Relaxed structures from a DFT study of HCl adsorbed on Si(111), with one H on each top Si atom

They can include metastable forms and reference structures, such as a clean host or a free molecule. Learned potentials proposed many of the starting structures, and made any amorphous part.

A slab (ClH19Si54), relaxed in r2SCAN+rVV10 with the first 27 atoms held:
74
Lattice="11.531 0 0 -5.7655 9.9862 0 0 0 27" pbc="T T F"
H 1.922 1.11 5
H 5.766 1.11 5
H 9.609 1.11 5
H 0 4.438 5
H 3.844 4.438 5
H 7.687 4.438 5
H -1.922 7.767 5
H 1.922 7.767 5
H 5.766 7.767 5
Si 1.922 1.11 6.496
Si 5.766 1.11 6.496
Si 9.609 1.11 6.496
Si 0 4.438 6.496
Si 3.844 4.438 6.496
Si 7.687 4.438 6.496
Si -1.922 7.767 6.496
Si 1.922 7.767 6.496
Si 5.766 7.767 6.496
Si 0 0 7.28
Si 3.844 0 7.28
Si 7.687 0 7.28
Si -1.922 3.329 7.28
Si 1.922 3.329 7.28
Si 5.766 3.329 7.28
Si -3.844 6.657 7.28
Si 0 6.657 7.28
Si 3.844 6.657 7.28
Si 0.001 0 9.629
Si 3.844 0 9.63
Si 7.687 -0.001 9.629
Si -1.921 3.329 9.628
Si 1.923 3.327 9.63
Si 5.766 3.327 9.63
Si -3.842 6.658 9.629
Si -0.001 6.658 9.628
Si 3.844 6.658 9.629
Si 0 2.219 10.415
Si 3.845 2.218 10.421
Si 7.689 2.219 10.415
Si -1.921 5.547 10.418
Si 1.922 5.548 10.412
Si 5.767 5.547 10.413
Si -3.843 8.876 10.416
Si 0.001 8.876 10.416
Si 3.845 8.876 10.416
Si 0.001 2.217 12.765
Si 3.845 2.21 12.775
Si 7.689 2.217 12.765
Si -1.921 5.548 12.77
Si 1.916 5.551 12.763
Si 5.774 5.551 12.764
Si -3.842 8.876 12.767
Si 0 8.876 12.767
Si 3.845 8.876 12.767
Si 1.918 1.106 13.534
Si 5.773 1.106 13.534
Si 9.611 1.109 13.53
Si 0 4.434 13.531
Si 3.845 4.441 13.504
Si 7.69 4.434 13.531
Si -1.92 7.767 13.533
Si 1.923 7.768 13.53
Si 5.767 7.768 13.53
H 1.908 1.104 15.028
H 5.784 1.104 15.028
H 9.611 1.11 15.025
H 0.007 4.435 15.026
H 7.684 4.434 15.026
H 3.844 4.474 15.007
H -1.92 7.768 15.028
H 1.923 7.763 15.025
H 5.768 7.764 15.025
H 3.843 3.165 16.309
Cl 3.849 2.321 17.28

A slab (ClH19Si54), relaxed in r2SCAN+rVV10 with the first 27 atoms held:
74
Lattice="11.531 0 0 -5.7655 9.9862 0 0 0 27" pbc="T T F"
H 1.922 1.11 5
H 5.766 1.11 5
H 9.609 1.11 5
H 0 4.438 5
H 3.844 4.438 5
H 7.687 4.438 5
H -1.922 7.767 5
H 1.922 7.767 5
H 5.766 7.767 5
Si 1.922 1.11 6.496
Si 5.766 1.11 6.496
Si 9.609 1.11 6.496
Si 0 4.438 6.496
Si 3.844 4.438 6.496
Si 7.687 4.438 6.496
Si -1.922 7.767 6.496
Si 1.922 7.767 6.496
Si 5.766 7.767 6.496
Si 0 0 7.28
Si 3.844 0 7.28
Si 7.687 0 7.28
Si -1.922 3.329 7.28
Si 1.922 3.329 7.28
Si 5.766 3.329 7.28
Si -3.844 6.657 7.28
Si 0 6.657 7.28
Si 3.844 6.657 7.28
Si 0 0 9.629
Si 7.689 0 9.629
Si -1.921 3.329 9.629
Si 1.921 3.329 9.629
Si 5.767 3.329 9.629
Si -3.843 6.657 9.629
Si 0 6.657 9.629
Si 3.844 6.658 9.63
Si -1.921 9.985 9.627
Si 0.001 2.219 10.417
Si 3.845 2.218 10.41
Si 7.689 2.219 10.417
Si -1.921 5.547 10.418
Si 1.923 5.548 10.416
Si 5.766 5.548 10.416
Si -3.842 8.877 10.414
Si 0.001 8.877 10.414
Si 3.845 8.877 10.419
Si 0 2.218 12.768
Si 3.845 2.209 12.76
Si 7.69 2.218 12.768
Si -1.921 5.548 12.77
Si 1.917 5.552 12.769
Si 5.773 5.552 12.769
Si -3.841 8.876 12.763
Si 0 8.876 12.764
Si 3.845 8.876 12.772
Si 1.922 1.107 13.529
Si 5.769 1.107 13.529
Si 9.611 1.109 13.533
Si 0.001 4.436 13.533
Si 3.845 4.433 13.502
Si 7.69 4.436 13.533
Si -1.92 7.768 13.53
Si 1.921 7.771 13.534
Si 5.771 7.771 13.533
H 1.928 1.108 15.024
H 5.763 1.109 15.024
H 9.611 1.111 15.028
H 0.004 4.437 15.028
H 3.845 4.399 15.005
H 7.688 4.437 15.028
H -1.92 7.77 15.025
H 1.91 7.771 15.027
H 5.783 7.773 15.027
H 3.867 5.713 16.305
Cl 3.875 6.563 17.271
